Relaxed structures: amorphous Ta61Ni26La13

A learned potential made each cell by melting and quenching, and DFT then relaxed it at 0 K.

A cell of the glass, with its volume free (13 La, 26 Ni and 61 Ta atoms), relaxed in r2SCAN:
100
Lattice="12.3025 0 0 0 12.3025 0 0 0 12.3025" pbc="T T T"
Ta 4.698 0.141 0.121
La 8.061 5.566 0.058
Ni 8.046 8.557 0.178
Ta 1.774 11.958 0.334
Ta 2.537 4.182 0.506
Ta 10.546 8.944 0.53
Ni 7.498 12.289 0.573
Ta 6.185 10.027 0.984
La 6.003 2.803 1.061
Ni 2.75 1.782 1.217
Ta 11.39 11.473 1.237
Ta 1.346 9.057 1.492
Ta 4.67 5.701 1.631
Ni 6.454 7.588 1.731
Ta 3.987 8.249 2.15
Ni 0.66 3.515 2.196
Ta 1.669 6.22 2.281
La 9.399 1.609 2.43
Ni 11.6 7.174 2.354
Ta 8.802 10.649 2.47
Ta 3.786 11.047 2.49
Ni 7.313 5.349 2.582
Ta 0.748 0.949 2.686
Ta 8.801 7.847 2.689
Ta 6.417 12.281 2.771
La 10.607 4.762 2.917
Ta 3 3.837 3.192
Ta 11.277 9.386 3.174
Ni 1.036 10.873 3.185
Ta 3.905 1.409 3.342
Ta 6.311 9.715 3.87
Ni 1.088 7.942 3.999
Ta 5.681 4.093 4.095
Ta 5.778 6.969 4.08
Ni 8.13 3.484 4.193
Ta 10.867 11.856 4.393
Ni 6.472 1.68 4.509
Ta 3.054 9.407 4.601
Ta 3.25 6.153 4.655
Ta 8.303 5.932 4.756
Ta 2.144 12.204 5.003
Ni 0.802 5.696 5.082
Ta 11.117 7.198 5.123
La 0.565 2.963 5.244
Ta 9.266 9.238 5.19
Ta 7.983 11.712 5.18
Ta 4.927 11.937 5.225
Ta 0.169 10.019 5.723
Ta 3.809 3.074 5.869
Ni 10.228 4.693 5.863
Ni 6.977 7.906 5.954
La 9.625 1.93 6.183
Ni 5.693 9.893 6.377
Ni 7.885 4.349 6.648
Ta 5.588 5.433 6.65
Ta 4.236 7.912 6.613
Ta 1.407 7.801 6.768
Ta 3.062 10.53 7.154
Ta 10.265 11.248 7.182
Ta 0.61 0.208 7.257
La 6.642 2.111 7.303
Ta 2.408 5.22 7.259
Ta 8.75 6.681 7.38
Ta 11.796 5.498 7.539
Ta 3.454 0.92 7.595
Ta 7.998 9.744 7.587
Ni 5.806 11.901 7.602
Ta 10.827 8.399 7.706
Ni 11.355 2.875 7.803
Ni 8.219 12.261 8.341
Ni 9.491 4.423 8.424
Ta 6.223 7.829 8.438
Ta 1.444 2.711 8.453
Ta 0.511 10.032 8.551
Ta 4.271 3.618 8.656
Ta 4.025 6.404 9.179
Ta 6.866 5.26 9.286
Ta 3.035 8.864 9.447
Ni 10.364 6.395 9.512
Ta 0.698 7.203 9.476
Ni 4.876 1.031 9.675
Ni 11.713 4.253 9.733
La 5.796 10.551 9.889
Ta 2.597 11.638 9.909
La 11.734 0.391 9.955
Ta 8.406 7.905 10.029
La 8.935 2.531 10.18
Ta 1.917 4.721 10.161
Ni 10.936 8.717 10.24
Ni 6.154 2.943 10.367
Ni 6.92 0.712 10.744
Ta 3.039 2.089 10.874
La 9.12 11.007 10.929
Ta 0.78 9.604 11.237
Ta 4.711 4.816 11.269
Ta 5.554 7.565 11.471
Ta 2.652 7.019 11.899
La 11.706 6.13 12.101
Ta 3.593 9.816 12.102
La 12.161 2.533 12.156

A cell of the glass, with its volume free (13 La, 26 Ni and 61 Ta atoms), relaxed in r2SCAN:
100
Lattice="12.2989 0 0 0 12.2989 0 0 0 12.2989" pbc="T T T"
La 8.068 0.515 0.347
La 1.699 1.391 0.289
Ta 9.771 7.798 0.383
Ni 10.428 2.037 0.516
Ni 7.452 9.99 0.501
Ni 2.876 10.332 0.564
Ni 8.732 3.684 0.69
Ni 8.052 5.966 1.113
La 2.614 4.482 1.398
Ta 9.955 10.283 1.355
La 6.115 7.6 1.545
La 6.175 3.681 1.627
Ta 10.395 5.314 1.767
Ta 0.69 10.819 2.006
Ta 12.02 3.091 2.159
Ta 5.387 10.734 2.234
Ni 4.019 1.804 2.387
Ta 11.828 7.949 2.359
Ni 3.153 11.734 2.409
Ni 0.587 5.644 2.488
La 2.87 8.221 2.518
Ta 11.005 0.411 2.613
Ni 6.43 1.285 2.613
Ni 7.749 9.498 2.876
Ta 9.347 2.651 3.145
Ta 9.179 7.517 3.25
Ta 1.71 1.147 3.396
Ta 7.845 11.822 3.534
Ni 8.351 4.865 3.767
Ta 10.504 10.205 3.865
Ni 0.779 9.257 4.086
Ta 1.489 3.864 4.308
Ta 4.811 0.38 4.368
Ni 6.935 7.647 4.447
Ta 11.207 5.112 4.507
Ta 3.954 2.896 4.625
Ta 2.774 10.738 4.73
Ta 11.743 2.108 4.79
Ta 7.164 2.272 4.901
La 5.236 5.623 4.884
Ta 5.576 9.793 4.856
Ta 0.181 11.704 5.147
Ta 9.552 0.387 5.398
Ta 11.085 8.025 5.374
Ta 8.392 9.548 5.649
Ta 8.834 6.316 5.778
La 1.751 6.648 5.766
Ta 9.696 3.456 6.13
Ta 6.934 12.076 6.243
Ta 2.136 1.331 6.267
Ni 7.286 4.302 6.42
Ni 1.077 9.35 6.392
Ni 2.897 3.933 6.607
Ni 10.897 10.346 6.632
Ta 0.268 3.611 6.919
Ta 3.699 8.925 6.928
Ta 4.304 11.649 6.984
Ta 5.222 2.085 7.092
Ta 11.164 5.946 7.334
Ta 6.628 7.145 7.272
Ta 11.243 0.842 7.39
Ni 4.253 5.766 7.509
Ta 8.113 1.978 7.85
Ni 11.92 8.304 7.823
Ta 6.368 9.761 7.823
Ta 1.67 11.22 7.812
Ta 9.294 8.284 7.929
Ta 8.89 11.197 8.084
Ta 8.884 5.329 8.535
Ni 10.536 3.179 8.612
Ni 1.927 2.851 8.652
Ni 4.071 3.689 8.687
Ta 6.341 4.634 8.657
Ta 6.345 0.105 9.034
Ta 4.361 7.615 9.089
Ta 3.434 0.89 9.218
La 1.699 5.561 9.22
Ta 1.62 8.77 9.24
Ta 11.577 10.595 9.233
Ta 0.513 0.982 9.486
Ta 4.157 10.345 9.562
Ta 9.86 0.694 9.862
Ta 10.918 7.629 10.053
Ta 5.76 2.52 10.175
Ta 8.525 3.067 10.496
La 7.212 7.742 10.493
Ni 6.823 10.481 10.501
Ta 1.768 11.109 10.796
Ni 3.251 2.913 10.871
La 11.963 3.489 10.948
Ta 9.408 10.178 10.9
Ni 7.147 4.888 11.273
La 4.436 5.364 11.321
Ta 9.696 5.484 11.317
Ta 2.859 8.236 11.552
Ta 11.427 12.048 11.936
Ta 12.243 9.291 11.955
Ni 5.055 9.568 11.974
La 4.835 0.194 12.147
Ta 0.187 6.562 12.216

A cell of the glass, with its volume free (13 La, 26 Ni and 61 Ta atoms), relaxed in r2SCAN:
100
Lattice="12.331 0 0 0 12.331 0 0 0 12.331" pbc="T T T"
Ni 5.946 0.301 0.082
Ni 10.736 0.366 0.099
Ta 3.203 2.116 0.051
Ta 5.885 3.281 0.108
Ta 7.955 7.396 0.176
Ta 3.347 4.945 0.379
La 3.442 10.363 0.552
La 0.987 7.129 0.705
Ta 8.673 4.502 0.794
Ni 3.643 7.542 1.046
Ni 0.441 10.947 1.036
Ni 8.307 11.935 1.046
Ta 5.813 5.854 1.182
Ta 11.467 4.303 1.596
Ta 10.303 6.89 1.659
Ta 0.159 1.43 1.839
Ta 6.779 1.636 2.082
Ta 9.593 2.091 2.238
Ta 10.505 11.562 2.209
Ta 5.685 8.436 2.281
Ta 1.795 3.698 2.419
Ta 8.655 9.372 2.43
La 3.552 0.466 2.518
Ta 6.174 11.107 2.456
Ni 7.195 4.067 2.719
Ta 11.711 8.957 2.715
Ta 4.566 3.675 2.844
Ta 7.871 6.689 2.924
Ta 3.222 6.067 3.181
Ta 2.424 8.657 3.508
Ta 0.583 11.128 3.61
Ta 9.674 4.802 3.718
Ta 0.216 6.175 3.697
Ni 5.717 5.789 3.757
Ta 8.253 12.223 3.845
Ni 4.46 10.125 3.966
Ta 11.826 3.245 4.12
Ta 10.892 0.729 4.557
Ta 1.469 1.236 4.574
Ta 10.136 7.601 4.674
Ni 4.657 7.696 4.71
Ni 3.804 2.32 4.926
Ta 10.283 10.419 4.868
La 6.783 3.028 5.102
Ta 1.973 4.018 5.121
Ta 0.314 8.767 5.441
La 6.904 9.518 5.378
Ta 2.624 10.951 5.364
Ta 4.324 5.34 5.844
Ni 1.877 6.48 5.751
La 7.775 6.366 5.989
La 5.318 0.2 6.082
Ta 9.614 2.83 6.053
Ni 8.236 0.371 6.217
Ta 11.421 5.281 6.192
Ta 3.161 8.483 6.545
Ta 0.192 11.568 6.514
Ta 12.131 2.282 6.848
Ni 5.52 7.246 7.135
Ni 10.299 0.215 7.202
Ta 2.23 1.089 7.285
Ni 7.077 2.21 7.526
Ta 4.185 3.057 7.567
Ta 1.662 4.403 7.721
Ni 1.271 9.703 7.705
Ni 8.749 4.388 7.771
Ta 0.634 7.122 7.824
Ni 3.37 10.869 7.762
La 10.285 9.487 8.006
Ta 6.167 4.836 8.132
Ta 3.596 6.267 8.474
Ta 10.145 6.322 8.467
Ta 9.21 2.058 8.901
Ni 7.689 6.752 8.943
Ta 11.377 3.949 9.049
La 5.296 8.974 9.144
La 7.454 11.724 9.138
Ta 11.716 0.646 9.192
Ni 1.483 11.73 9.181
Ta 1.523 2.353 9.665
Ta 6.343 2.653 9.806
La 4.143 0.303 9.996
Ni 11.848 7.521 10.006
Ta 1.39 5.688 10.145
Ta 3.775 3.901 10.186
Ta 8.557 4.402 10.348
La 1.797 9.127 10.288
Ni 9.678 0.014 10.353
Ni 7.614 8.826 10.35
Ni 9.479 7.422 10.514
Ta 6.006 5.694 10.752
Ni 3.665 6.785 10.962
Ta 10.976 5.564 11.395
Ta 0.937 0.359 11.596
Ta 10.71 2.657 11.594
Ta 8.171 1.64 11.803
La 10.464 9.774 11.755
Ta 0.924 3.669 11.923
Ni 5.51 8.075 11.926
Ta 6.9 10.133 12.324

A cell of the glass, with its volume free (13 La, 26 Ni and 61 Ta atoms), relaxed in r2SCAN:
100
Lattice="12.2899 0 0 0 12.2899 0 0 0 12.2899" pbc="T T T"
Ta 11.253 3.072 0.173
Ni 2.788 0.905 0.398
Ta 4.935 9.085 0.374
Ta 0.019 0.105 0.496
Ni 2.352 8.29 0.505
La 6.865 6.219 0.639
Ta 8.391 3.187 0.661
Ta 2.593 10.833 0.929
Ni 0.962 4.294 1.074
La 3.246 5.941 1.123
Ta 10.136 10.653 1.233
Ta 7.295 0.673 1.312
Ni 10.014 5.721 1.395
Ni 11.144 8.137 1.498
Ni 7.814 9.395 1.471
Ni 3.079 3.064 1.679
Ni 0.572 9.792 2.006
Ta 10.239 1.263 2.08
Ta 5.937 10.871 2.248
Ta 4.423 0.9 2.298
Ni 5.849 8.037 2.367
Ta 0.81 2.09 2.583
Ta 6.262 3.092 2.664
Ta 10.823 3.986 2.975
Ni 8.335 4.621 3.018
La 9.005 7.592 3.176
Ni 2.254 12.187 3.207
Ni 1.79 4.481 3.331
La 0.387 6.898 3.32
Ta 12.044 11.729 3.321
La 3.422 9.082 3.442
Ni 8.36 2.064 3.497
Ni 10.973 9.569 3.656
Ta 8.952 11.542 3.665
Ni 6.519 0.375 3.953
La 5.532 5.681 4.087
Ta 3.286 2.62 4.173
Ta 10.873 1.82 4.649
La 6.597 9.177 4.749
Ta 4.141 12.222 5.09
Ta 5.938 2.427 5.366
Ta 0.789 3.383 5.412
Ni 8.349 6.113 5.383
Ni 9.408 9.549 5.408
Ta 8.57 3.665 5.455
Ni 11.047 7.849 5.511
Ta 10.832 5.218 5.58
Ta 1.272 0.753 5.679
La 1.194 9.726 5.741
Ta 8.328 0.846 5.919
Ni 3.947 8.185 5.903
Ta 10.666 11.765 5.947
La 2.558 5.682 5.987
Ni 4.877 10.464 6.655
Ta 3.6 2.132 6.894
Ta 7.755 10.566 7.065
La 6.309 5.329 7.211
Ta 9.146 7.541 7.187
Ta 10.842 2.287 7.438
Ta 5.88 0.423 7.473
Ni 0.153 4.408 7.563
Ta 12.199 6.886 7.587
Ta 10.673 9.669 7.776
Ta 7.83 2.559 7.926
Ni 2.365 7.865 7.867
Ta 2.943 11.637 7.875
Ta 12.222 11.933 8.068
La 5.197 8.225 8.186
Ta 9.641 4.971 8.261
Ta 1.429 2.098 8.48
Ni 5.43 2.813 8.674
Ta 9.084 12.288 8.855
Ta 0.878 9.463 9.016
La 3.21 4.716 9.34
Ta 8.48 9.38 9.408
Ta 5.914 10.952 9.487
Ta 7.959 6.815 9.745
Ta 3.927 1.119 9.775
Ta 10.927 7.532 9.843
Ta 12.1 4.432 9.997
Ta 9.525 2.808 10.089
Ta 11.706 1.312 10.171
Ta 7.185 4.178 10.179
Ni 5.598 6.103 10.22
Ta 1.515 7.105 10.22
Ta 6.921 1.214 10.541
Ta 3.29 9.778 10.48
Ta 1.561 11.875 10.53
Ta 10.848 10.71 10.55
Ni 6.384 8.568 10.769
Ni 3.95 7.418 11.051
Ta 9.652 5.322 11.303
Ta 1.605 2.606 11.539
Ta 7.735 10.824 11.673
Ta 9.534 0.669 11.806
Ta 0.352 9.229 11.855
Ta 9.414 8.247 11.967
Ta 4.958 11.875 12.025
La 4.994 3.132 12.095
Ta 12.075 6.252 12.289

A cell of the glass, with its volume free (13 La, 26 Ni and 61 Ta atoms), relaxed in r2SCAN:
100
Lattice="12.2881 0 0 0 12.2881 0 0 0 12.2881" pbc="T T T"
Ta 2.729 3.036 0.042
Ni 11.628 11.085 0.288
Ta 2.224 5.608 0.528
Ta 9.043 10.721 0.456
Ta 9.086 7.964 0.562
Ta 1.535 8.122 0.67
Ta 5.298 2.071 0.898
Ni 0.027 4.148 1.008
Ta 6.485 9.345 1.026
Ta 4.369 7.431 1.373
Ta 3.271 10.067 1.684
Ta 9.76 2.75 1.763
Ta 9.893 5.579 1.825
Ta 7.706 0.746 1.975
Ta 7.228 3.806 2.016
Ta 7.016 6.714 1.968
Ni 0.142 6.343 2.074
Ta 1.096 11.679 2.075
Ta 5.3 11.759 2.076
Ta 0.134 1.939 2.241
Ta 2.98 1.419 2.334
Ta 4.434 4.433 2.399
Ta 10.415 12.2 2.418
La 11.446 9.096 2.523
Ni 1.891 3.808 2.602
Ta 8.172 9.927 3.095
Ni 9.309 7.475 3.297
Ta 5.473 1.993 3.71
La 2.295 6.418 3.753
Ni 5.231 6.666 3.754
Ta 5.293 9.397 3.805
La 11.505 4.418 4.217
Ni 10.939 1.631 4.286
Ta 8.503 2.098 4.278
Ta 3.653 11.897 4.36
Ni 7.294 7.846 4.497
Ni 9.095 11.788 4.582
La 7.752 5.258 4.792
Ta 6.515 12.026 4.833
Ni 9.505 9.23 5.05
La 2.088 9.338 4.988
La 1.722 2.041 5.402
La 4.188 4.359 5.55
La 11.821 11.546 5.546
La 11.317 7.251 5.691
Ni 6.566 2.32 5.867
Ta 5.13 7.761 6.105
Ta 7.281 9.683 6.148
Ta 4.648 10.512 6.628
Ta 10.92 2.547 6.685
Ni 8.546 3.417 6.719
Ni 2.659 7.087 6.69
Ni 2.291 11.61 6.733
Ta 8.853 0.778 6.848
Ta 4.462 1.027 7.089
Ni 6.368 4.569 7.25
Ni 10.401 4.889 7.389
Ni 6.958 11.641 7.51
Ni 0.781 8.274 7.632
Ni 0.859 0.986 7.879
La 0.898 5.147 7.85
La 8.245 6.681 7.928
La 9.885 9.791 7.929
Ni 4.263 3.468 8.105
Ta 4.449 6.304 8.223
Ta 6.718 2.202 8.302
Ta 3.09 9.052 8.528
Ta 10.925 0.634 8.714
Ta 5.857 8.83 8.762
Ta 0.43 10.388 8.834
Ni 11.3 7.441 9.048
Ni 11.935 2.989 9.13
Ta 9.211 2.963 9.212
Ta 2.721 11.849 9.202
Ta 2.329 2.366 9.275
Ta 5.391 11.757 9.348
Ta 8.318 0.198 9.635
Ta 6.342 4.757 9.738
Ni 10.529 5.261 9.731
Ta 3.288 4.766 10.175
Ta 1.275 7.482 10.185
Ta 4.892 2.199 10.389
Ni 9.308 7.378 10.395
Ni 10.46 11.204 10.404
Ta 7.748 9.724 10.575
Ni 0.859 4.369 10.848
Ta 3.886 7.307 10.866
Ta 11.18 9.014 11.096
Ta 6.579 7.32 11.308
Ta 4.643 9.886 11.318
Ta 1.681 10.201 11.315
La 0.484 0.971 11.373
Ta 10.763 3.549 11.501
Ta 7.544 2.66 11.574
Ta 8.503 5.276 11.77
Ta 6.564 12.175 11.783
Ta 3.528 0.172 11.928
Ta 9.758 0.923 11.927
Ta 11.563 6.344 11.868
Ta 5.353 4.804 12.214

A cell of the glass, with its volume free (13 La, 26 Ni and 61 Ta atoms), relaxed in r2SCAN:
100
Lattice="12.3349 0 0 0 12.3349 0 0 0 12.3349" pbc="T T T"
Ni 3.277 6.289 0.073
Ta 4.169 10.736 0.116
La 8.044 7.054 0.212
Ta 1.738 12.014 0.297
Ni 1.771 2.317 0.428
Ta 11.687 0.947 0.514
Ta 9.894 10.62 0.496
La 6.406 3.505 0.761
Ta 0.838 6.35 0.753
Ta 2.211 8.875 0.926
Ta 9.747 2.769 1.072
Ta 10.514 5.445 1.121
Ta 10.889 8.195 1.327
Ta 4.01 0.949 1.645
Ta 8.424 0.18 1.713
La 5.221 7.831 1.842
Ta 0.075 10.812 1.955
La 3.058 4.251 2.19
Ni 8.397 4.733 2.255
Ta 12.239 3.337 2.353
Ta 5.829 11.176 2.354
Ni 6.323 1.408 2.553
Ta 8.123 9.499 2.55
Ni 2.482 7.055 2.686
Ta 1.465 1.057 2.91
Ta 2.955 10.778 2.909
Ni 11.855 6.085 3.116
Ni 8.444 2.253 3.233
Ta 10.819 0.797 3.279
Ta 9.353 7.058 3.428
Ta 0.56 8.405 3.444
Ta 10.556 10.077 3.664
Ni 4.139 2.319 3.77
Ta 10.278 3.968 3.881
Ni 7.109 7.547 4.259
Ta 8.1 11.95 4.318
La 6.841 4.045 4.418
Ta 5.375 0.455 4.667
Ni 2.068 3.042 4.736
Ta 0.697 11.389 4.694
Ta 6.313 9.852 4.825
La 4.345 7.085 5.092
Ni 4.011 10.636 5.128
Ni 2.207 8.935 5.171
Ta 12.216 1.978 5.347
La 1.04 5.441 5.272
Ni 10.915 7.287 5.261
Ta 2.669 0.801 5.629
Ta 9.243 2.028 5.714
Ta 9.032 9.241 5.758
Ta 10.496 11.926 5.894
Ni 6.876 1.466 6.346
Ta 12.135 9.295 6.261
La 4.462 3.577 6.652
La 10.217 4.79 6.974
Ta 7.613 11.511 6.988
Ni 5.007 11.98 7.016
La 7.307 6.508 7.116
Ta 2.739 10.501 7.242
Ta 5.534 9.436 7.392
Ni 7.822 3.387 7.477
Ta 2.359 7.787 7.486
Ta 1.446 2.953 7.706
Ta 0.603 12.1 7.662
Ni 4.695 7.095 7.98
Ta 10.457 7.691 7.977
Ta 11.284 1.82 8.053
Ni 8.153 9.034 8.206
Ta 10.265 10.603 8.169
Ni 2.822 5.357 8.326
Ta 3.217 0.748 8.361
Ta 8.955 1.01 8.547
Ta 0.509 6.044 8.504
Ta 0.285 9.143 8.992
La 6.187 1.942 9.147
Ni 3.685 9.003 9.284
Ni 3.401 3.102 9.392
Ni 12.019 3.951 9.431
Ni 8.598 7.051 9.683
Ta 5.041 11.201 9.704
Ta 7.855 11.113 9.808
Ta 6.378 8.619 9.958
La 5.127 5.58 10.139
Ta 2.133 10.969 10.11
Ta 1.02 1.521 10.185
La 9.078 4.297 10.24
Ta 11.453 11.725 10.395
Ta 9.822 9.097 10.472
Ni 10.745 2.031 10.56
Ta 2.069 7.546 10.564
Ta 2.029 4.603 10.823
Ta 11.514 6.629 10.826
Ta 3.677 1.069 11.095
Ta 8.9 0.702 11.493
Ni 4.404 8.435 11.524
Ta 0.085 9.319 11.714
Ni 4.033 3.439 11.874
Ta 12.012 3.777 11.887
Ta 6.176 0.452 12.15
Ta 7.033 10.171 12.293
